Relaxed point defects in CaSi (Cmcm)

Each is one defect in a periodic cell, named by the atoms that it adds and removes. Nearby atoms may have rearranged, and its site needn't be the most stable one. Unless it was free, the lattice is the bulk crystal's, which may come from another functional.

One Ca vacancy (Ca23Si24), relaxed in r2SCAN:
47
Lattice="0 10.6903 0 -6.8194 5.3451 -7.8036 0 -21.3806 15.6071" pbc="T T T"
Si -4.508 6.06 -4.868
Ca -4.616 9.173 -4.934
Ca -4.542 1.49 -2.923
Si -4.523 4.6 -2.92
Ca -4.557 -1.486 -0.983
Si -2.312 0.715 -0.985
Si -4.541 6.062 -0.979
Ca -2.203 3.828 -0.918
Si -2.328 -0.722 0.975
Ca -4.555 1.463 0.975
Si -4.532 4.601 0.975
Si 0 4.752 0.975
Ca -2.279 6.862 0.975
Si -4.541 -4.629 2.93
Ca -4.557 -1.486 2.934
Ca 0 -1.355 2.86
Si -2.312 0.715 2.936
Ca -2.203 3.828 2.869
Si 0 6.172 2.944
Ca 0 1.471 4.842
Ca -4.542 -9.2 4.874
Si -4.523 -6.09 4.871
Si 0 -6.049 4.856
Ca -2.277 -3.855 4.881
Si -2.296 -0.745 4.883
Si -2.278 -9.974 6.825
Ca -2.263 -6.831 6.82
Si -4.508 -4.63 6.818
Si 0 -4.629 6.828
Ca 0 -1.483 6.813
Ca -4.616 -12.207 6.885
Si -2.287 -11.435 8.779
Ca -4.54 -9.174 8.779
Ca 0 -9.23 8.779
Si -4.491 -6.067 8.779
Si 0 -6.089 8.779
Ca -2.264 -3.882 8.779
Ca 0 -12.173 10.745
Si -2.278 -9.974 10.733
Ca -2.263 -6.831 10.738
Si 0 -4.629 10.73
Si 0 -16.739 12.702
Ca -2.277 -14.545 12.677
Si -2.296 -11.435 12.675
Ca 0 -9.219 12.716
Si 0 -15.208 14.614
Ca 0 -12.046 14.698

One Si vacancy (Ca24Si23), relaxed in r2SCAN:
47
Lattice="0 10.6903 0 -6.8194 5.3451 -7.8036 0 -21.3806 15.6071" pbc="T T T"
Si -4.558 6.097 -4.882
Ca -4.547 9.221 -4.805
Ca -4.582 1.478 -2.934
Si -4.551 4.631 -2.924
Ca -4.535 -1.475 -0.961
Si -2.262 0.752 -0.97
Ca -2.272 3.876 -1.047
Si -4.535 6.098 -0.967
Si -2.258 -0.733 0.975
Ca 0 1.409 0.975
Ca -4.523 1.506 0.975
Si -4.485 4.612 0.975
Ca -2.182 6.777 0.975
Si -4.535 -4.593 2.918
Ca -4.535 -1.475 2.912
Si -2.262 0.752 2.921
Ca 0 -1.516 2.955
Ca -2.272 3.876 2.998
Si 0 5.983 2.965
Ca -4.582 -9.212 4.885
Si -4.551 -6.06 4.875
Si 0 -6.062 4.946
Ca -2.237 -3.867 4.869
Si -2.268 -0.715 4.88
Ca 0 1.485 4.904
Ca -4.547 -12.16 6.756
Si -2.284 -9.938 6.836
Ca -2.285 -6.82 6.842
Si -4.558 -4.593 6.833
Ca 0 -1.468 6.84
Si 0 -4.62 6.871
Si -2.335 -11.423 8.779
Ca -4.637 -9.259 8.779
Ca 0 -9.202 8.779
Si -4.562 -6.078 8.779
Si 0 -6.07 8.779
Ca -2.296 -3.839 8.779
Ca 0 -12.158 10.718
Si -2.284 -9.938 10.722
Ca -2.285 -6.82 10.716
Si 0 -4.62 10.687
Si 0 -16.752 12.612
Ca -2.237 -14.558 12.689
Si -2.268 -11.405 12.678
Ca 0 -9.205 12.654
Si 0 -15.397 14.593
Ca 0 -12.206 14.603
